Relaxed structures: Im-3m Li(100) on Fm-3m ScS(100)

9 cells of Li(100) on 8 of ScS(100), with [010] along [001]; the film is strained by −0.1% and −0.1% in the plane and +0.3% along its normal. The learned potential PET-MAD placed the film on the substrate, for up to three pairs of terminations. DFT then relaxed up to 6 Å on each side of the interface, with the rest of the substrate held and the rest of the film rigid, and the same atoms of each slab alone.

The interface (Li63S40Sc40), relaxed in r2SCAN+rVV10:
143
Lattice="7.3609 7.3609 0 -7.3609 7.3609 0 0 0 38.4" pbc="T T F"
S -1.84 5.516 7.629
S 1.84 5.516 7.629
S -5.521 9.196 7.629
S -1.841 9.196 7.629
S 1.84 9.196 7.629
S 5.52 9.196 7.629
S -1.84 12.876 7.629
S 1.84 12.876 7.629
Sc 0 3.675 7.935
Sc -3.681 7.355 7.935
Sc 0 7.355 7.935
Sc 3.68 7.355 7.935
Sc -3.681 11.036 7.935
Sc 0 11.036 7.935
Sc 3.68 11.036 7.935
Sc 0 14.716 7.935
Sc -1.839 5.517 10.314
Sc 1.841 5.517 10.314
Sc -5.52 9.197 10.314
Sc -1.839 9.197 10.314
Sc 1.841 9.197 10.314
Sc 5.521 9.197 10.314
Sc -1.839 12.878 10.314
Sc 1.841 12.878 10.314
S -0.001 3.676 10.396
S -3.682 7.356 10.396
S -0.001 7.356 10.396
S 3.679 7.356 10.396
S -3.682 11.037 10.396
S -0.001 11.037 10.396
S 3.679 11.037 10.396
S -0.001 14.717 10.396
Sc 0 0 12.94
S -1.84 1.84 12.94
S 1.84 1.84 12.94
Sc -3.68 3.68 12.94
Sc 0 3.68 12.94
Sc 3.68 3.68 12.94
S -5.521 5.521 12.94
S -1.84 5.521 12.94
S 1.84 5.521 12.94
S 5.521 5.521 12.94
Sc -3.681 7.361 12.94
Sc 0 7.361 12.94
Sc 3.681 7.361 12.94
S -1.84 9.201 12.94
S 1.84 9.201 12.94
Sc 0 11.041 12.94
Sc 1.839 1.839 15.55
S -3.68 3.683 15.53
S 0.003 3.675 15.5
Sc 1.838 5.512 15.547
S -3.673 7.356 15.531
S 0.003 7.361 15.53
S 3.68 7.361 15.529
S 7.356 7.356 15.53
S -3.681 11.035 15.501
S 0.002 11.044 15.528
Sc -1.838 1.846 15.552
Sc -5.521 5.52 15.552
Sc -1.825 5.511 15.579
Sc -1.834 9.205 15.553
Sc 1.838 9.207 15.58
Sc -1.847 12.871 15.576
Sc 0.013 3.654 18.006
Sc -3.689 11.016 18.009
Sc -3.677 3.7 18.076
S -5.519 5.53 18.127
S 1.843 5.511 18.122
Sc 7.34 7.35 18.078
Sc -3.658 7.351 18.076
Sc 0.003 7.366 18.075
Sc 3.682 7.366 18.074
S -1.83 9.202 18.13
S 5.515 9.203 18.127
Sc 0.001 11.061 18.073
S -1.808 5.505 18.198
S 5.493 5.505 18.189
S -5.519 9.187 18.151
S 1.843 9.214 18.195
Li -5.524 5.542 20.402
Li 1.856 5.736 20.376
Li -1.547 9.349 20.392
Li 5.25 9.335 20.389
Li 1.827 1.88 20.482
Li -1.245 5.057 20.496
Li 4.965 5.08 20.486
Li 1.845 9.328 20.603
Li -3.074 7.051 21.332
Li 6.784 7.064 21.36
Li -3.578 4.093 22.03
Li -0.114 7.366 22.03
Li 3.812 7.367 22.033
Li -0.093 11.46 22.038
Li -0.347 2.526 22.445
Li -3.343 9.89 22.422
Li 1.832 4.547 22.704
Li -5.502 7.311 22.71
Li -0.89 4.971 23.843
Li 4.571 4.966 23.838
Li -0.67 9.504 23.994
Li 4.351 9.505 24
Li -2.951 7.19 24.134
Li 1.843 7.245 24.117
Li 6.65 7.184 24.146
Li 1.845 12.102 24.079
Li 1.843 2.21 24.36
Li -0.61 2.279 25.761
Li -3.064 4.733 25.761
Li 1.843 4.733 25.761
Li -5.518 7.186 25.761
Li -0.61 7.186 25.761
Li 4.297 7.186 25.761
Li -3.064 9.64 25.761
Li 1.843 9.64 25.761
Li -0.61 12.094 25.761
Li 1.841 2.282 27.45
Li -0.613 4.735 27.45
Li 4.294 4.735 27.45
Li -3.066 7.189 27.45
Li 1.841 7.189 27.45
Li 6.748 7.189 27.45
Li -0.613 9.643 27.45
Li 4.294 9.643 27.45
Li 1.841 12.096 27.45
Li -0.614 2.287 29.132
Li -3.068 4.74 29.132
Li 1.84 4.74 29.132
Li -5.521 7.194 29.132
Li -0.614 7.194 29.132
Li 4.293 7.194 29.132
Li -3.068 9.648 29.132
Li 1.84 9.648 29.132
Li -0.614 12.101 29.132
Li 1.836 2.289 30.987
Li -0.617 4.742 30.987
Li 4.29 4.742 30.987
Li -3.071 7.196 30.987
Li 1.836 7.196 30.987
Li 6.744 7.196 30.987
Li -0.617 9.65 30.987
Li 4.29 9.649 30.987
Li 1.836 12.103 30.987

The strained slab of Im-3m Li(100) alone (Li63), relaxed in r2SCAN+rVV10:
63
Lattice="7.3609 7.3609 0 -7.3609 7.3609 0 0 0 24" pbc="T T F"
Li 1.842 2.245 6.71
Li -0.612 4.699 6.71
Li 4.295 4.699 6.71
Li -3.066 7.153 6.71
Li 1.842 7.152 6.71
Li 6.749 7.152 6.71
Li -0.612 9.606 6.71
Li 4.295 9.606 6.71
Li 1.842 12.06 6.71
Li -0.611 2.243 8.585
Li -3.065 4.697 8.585
Li 1.843 4.697 8.585
Li -5.518 7.151 8.585
Li -0.611 7.151 8.585
Li 4.296 7.151 8.585
Li -3.064 9.604 8.585
Li 1.843 9.604 8.585
Li -0.611 12.058 8.585
Li 1.845 2.241 10.343
Li -0.609 4.694 10.343
Li 4.298 4.694 10.343
Li -3.063 7.148 10.343
Li 1.845 7.148 10.343
Li 6.752 7.148 10.343
Li -0.609 9.601 10.343
Li 4.298 9.601 10.343
Li 1.845 12.055 10.343
Li -0.607 2.238 12.001
Li -3.061 4.692 12.001
Li 1.846 4.692 12.001
Li -5.515 7.145 12.001
Li -0.607 7.145 12.001
Li 4.3 7.145 12.001
Li -3.061 9.599 12.001
Li 1.846 9.599 12.001
Li -0.607 12.053 12.001
Li 1.844 2.241 13.69
Li -0.61 4.694 13.69
Li 4.297 4.694 13.69
Li -3.064 7.148 13.69
Li 1.844 7.148 13.69
Li 6.751 7.148 13.69
Li -0.61 9.601 13.69
Li 4.297 9.601 13.69
Li 1.844 12.055 13.69
Li -0.611 2.246 15.372
Li -3.065 4.699 15.372
Li 1.843 4.699 15.372
Li -5.518 7.153 15.372
Li -0.611 7.153 15.372
Li 4.296 7.153 15.372
Li -3.065 9.607 15.372
Li 1.843 9.607 15.372
Li -0.611 12.06 15.372
Li 1.839 2.248 17.227
Li -0.615 4.701 17.227
Li 4.293 4.701 17.227
Li -3.068 7.155 17.227
Li 1.839 7.155 17.227
Li 6.746 7.155 17.227
Li -0.615 9.608 17.227
Li 4.293 9.609 17.227
Li 1.839 12.062 17.227
